Relaxed structures: Na2CdSTe

Shear strain was applied to Na2CdSTe between [1-100] and [0001]. The strain is the decrease of the right angle between them, in hundredths of a radian. Indices refer to the conventional cell of the ordered crystal (P3m1). Only the atoms relaxed in the strained cells.

Na2CdSTe (P3m1), relaxed in SOGGA (VASP):
{"group": "P3m1", "cell": {"a": 4.551, "c": 7.07}, "sites": [["Cd", "1a", 0, 0, 0.7193], ["Na", "1b", "1/3", "2/3", 0.0018], ["Na", "1c", "2/3", "1/3", 0.2731], ["S", "1a", 0, 0, 0.0759], ["Te", "1b", "1/3", "2/3", 0.5567]]}

Na2CdSTe (P3m1), relaxed in rVV10 (VASP):
{"group": "P3m1", "cell": {"a": 4.622, "c": 7.229}, "sites": [["Cd", "1a", 0, 0, 0.7205], ["Na", "1b", "1/3", "2/3", 0.0031], ["Na", "1c", "2/3", "1/3", 0.2705], ["S", "1a", 0, 0, 0.0784], ["Te", "1b", "1/3", "2/3", 0.5544]]}

Na2CdSTe (P3m1), +1.12% shear strain between [1-100] and [0001], relaxed in HSE06 (our DFT code):
{"group": "Cm", "cell": {"a": 7.969, "b": 4.601, "c": 7.249, "beta": 90.64}, "sites": [["Cd", "2a", 0.3329, 0, 0.7201], ["Na", "2a", 0.0002, 0, 0.0027], ["Na", "2a", 0.1678, 0.5, 0.2711], ["S", "2a", 0.3343, 0, 0.0706], ["Te", "2a", 0.4981, 0.5, 0.5624]]}

Na2CdSTe (P3m1), +1.12% shear strain between [1-100] and [0001], relaxed in PBEsol (our DFT code):
{"group": "Cm", "cell": {"a": 7.904, "b": 4.563, "c": 7.137, "beta": 90.64}, "sites": [["Cd", "2a", 0.3331, 0, 0.72], ["Na", "2a", 0.0001, 0, 0.0013], ["Na", "2a", 0.1676, 0.5, 0.2723], ["S", "2a", 0.3342, 0, 0.0741], ["Te", "2a", 0.4984, 0.5, 0.5592]]}

Na2CdSTe (P3m1), +1.12% shear strain between [1-100] and [0001], relaxed in r2SCAN (our DFT code):
{"group": "Cm", "cell": {"a": 7.957, "b": 4.594, "c": 7.213, "beta": 90.64}, "sites": [["Cd", "2a", 0.3331, 0, 0.7201], ["Na", "2a", 0.0001, 0, 0.0017], ["Na", "2a", 0.1676, 0.5, 0.2725], ["S", "2a", 0.3341, 0, 0.0725], ["Te", "2a", 0.4984, 0.5, 0.5601]]}

Na2CdSTe (P3m1), +1.12% shear strain between [1-100] and [0001], relaxed in SOGGA (VASP):
{"group": "Cm", "cell": {"a": 7.882, "b": 4.551, "c": 7.073, "beta": 90.64}, "sites": [["Cd", "2a", 0.3333, 0, 0.7193], ["Na", "2a", 0, 0, 0.0018], ["Na", "2a", 0.1673, 0.5, 0.2731], ["S", "2a", 0.3341, 0, 0.0759], ["Te", "2a", 0.4986, 0.5, 0.5568]]}

Na2CdSTe (P3m1), +1.12% shear strain between [1-100] and [0001], relaxed in rVV10 (VASP):
{"group": "Cm", "cell": {"a": 8.006, "b": 4.622, "c": 7.229, "beta": 90.64}, "sites": [["Cd", "2a", 0.3332, 0, 0.7205], ["Na", "2a", 0, 0, 0.0032], ["Na", "2a", 0.1675, 0.5, 0.2704], ["S", "2a", 0.3341, 0, 0.0784], ["Te", "2a", 0.4985, 0.5, 0.5544]]}

Na2CdSTe (P3m1), +2.25% shear strain between [1-100] and [0001], relaxed in HSE06 (our DFT code):
{"group": "Cm", "cell": {"a": 7.969, "b": 4.601, "c": 7.249, "beta": 91.29}, "sites": [["Cd", "2a", 0.3325, 0, 0.7201], ["Na", "2a", 0.0004, 0, 0.0027], ["Na", "2a", 0.1689, 0.5, 0.2709], ["S", "2a", 0.3352, 0, 0.0706], ["Te", "2a", 0.4964, 0.5, 0.5625]]}

Na2CdSTe (P3m1), +2.25% shear strain between [1-100] and [0001], relaxed in PBEsol (our DFT code):
{"group": "Cm", "cell": {"a": 7.904, "b": 4.563, "c": 7.137, "beta": 91.29}, "sites": [["Cd", "2a", 0.3329, 0, 0.72], ["Na", "2a", 0.0002, 0, 0.0013], ["Na", "2a", 0.1684, 0.5, 0.2722], ["S", "2a", 0.335, 0, 0.0741], ["Te", "2a", 0.4969, 0.5, 0.5593]]}

Na2CdSTe (P3m1), +2.25% shear strain between [1-100] and [0001], relaxed in r2SCAN (our DFT code):
{"group": "Cm", "cell": {"a": 7.958, "b": 4.594, "c": 7.214, "beta": 91.29}, "sites": [["Cd", "2a", 0.3329, 0, 0.7201], ["Na", "2a", 0.0002, 0, 0.0017], ["Na", "2a", 0.1684, 0.5, 0.2723], ["S", "2a", 0.3349, 0, 0.0725], ["Te", "2a", 0.4969, 0.5, 0.5603]]}

Na2CdSTe (P3m1), +2.25% shear strain between [1-100] and [0001], relaxed in SOGGA (VASP):
{"group": "Cm", "cell": {"a": 7.883, "b": 4.551, "c": 7.073, "beta": 91.29}, "sites": [["Cd", "2a", 0.3332, 0, 0.7193], ["Na", "2a", 0, 0, 0.0018], ["Na", "2a", 0.168, 0.5, 0.2729], ["S", "2a", 0.3348, 0, 0.0759], ["Te", "2a", 0.4973, 0.5, 0.5569]]}

Na2CdSTe (P3m1), +2.25% shear strain between [1-100] and [0001], relaxed in rVV10 (VASP):
{"group": "Cm", "cell": {"a": 8.006, "b": 4.622, "c": 7.23, "beta": 91.29}, "sites": [["Cd", "2a", 0.3331, 0, 0.7205], ["Na", "2a", 0, 0, 0.0031], ["Na", "2a", 0.1683, 0.5, 0.2703], ["S", "2a", 0.3348, 0, 0.0784], ["Te", "2a", 0.497, 0.5, 0.5546]]}

Na2CdSTe (P3m1), +3.38% shear strain between [1-100] and [0001], relaxed in HSE06 (our DFT code):
{"group": "Cm", "cell": {"a": 7.97, "b": 4.601, "c": 7.25, "beta": 91.94}, "sites": [["Cd", "2a", 0.3322, 0, 0.7202], ["Na", "2a", 0.0006, 0, 0.0027], ["Na", "2a", 0.1698, 0.5, 0.2706], ["S", "2a", 0.3361, 0, 0.0707], ["Te", "2a", 0.4946, 0.5, 0.5628]]}

Na2CdSTe (P3m1), +3.38% shear strain between [1-100] and [0001], relaxed in PBEsol (our DFT code):
{"group": "Cm", "cell": {"a": 7.905, "b": 4.563, "c": 7.137, "beta": 91.94}, "sites": [["Cd", "2a", 0.3328, 0, 0.72], ["Na", "2a", 0.0002, 0, 0.0014], ["Na", "2a", 0.1691, 0.5, 0.2719], ["S", "2a", 0.3357, 0, 0.0742], ["Te", "2a", 0.4955, 0.5, 0.5595]]}

Na2CdSTe (P3m1), +3.38% shear strain between [1-100] and [0001], relaxed in r2SCAN (our DFT code):
{"group": "Cm", "cell": {"a": 7.958, "b": 4.594, "c": 7.214, "beta": 91.94}, "sites": [["Cd", "2a", 0.3328, 0, 0.7201], ["Na", "2a", 0.0003, 0, 0.0017], ["Na", "2a", 0.1692, 0.5, 0.272], ["S", "2a", 0.3357, 0, 0.0725], ["Te", "2a", 0.4954, 0.5, 0.5604]]}

Na2CdSTe (P3m1), +3.38% shear strain between [1-100] and [0001], relaxed in SOGGA (VASP):
{"group": "Cm", "cell": {"a": 7.883, "b": 4.551, "c": 7.074, "beta": 91.94}, "sites": [["Cd", "2a", 0.3333, 0, 0.7193], ["Na", "2a", 0, 0, 0.0019], ["Na", "2a", 0.1686, 0.5, 0.2727], ["S", "2a", 0.3355, 0, 0.0759], ["Te", "2a", 0.496, 0.5, 0.5571]]}

Na2CdSTe (P3m1), +3.38% shear strain between [1-100] and [0001], relaxed in rVV10 (VASP):
{"group": "Cm", "cell": {"a": 8.007, "b": 4.622, "c": 7.23, "beta": 91.94}, "sites": [["Cd", "2a", 0.3331, 0, 0.7205], ["Na", "2a", 0, 0, 0.0032], ["Na", "2a", 0.169, 0.5, 0.27], ["S", "2a", 0.3355, 0, 0.0785], ["Te", "2a", 0.4957, 0.5, 0.5548]]}
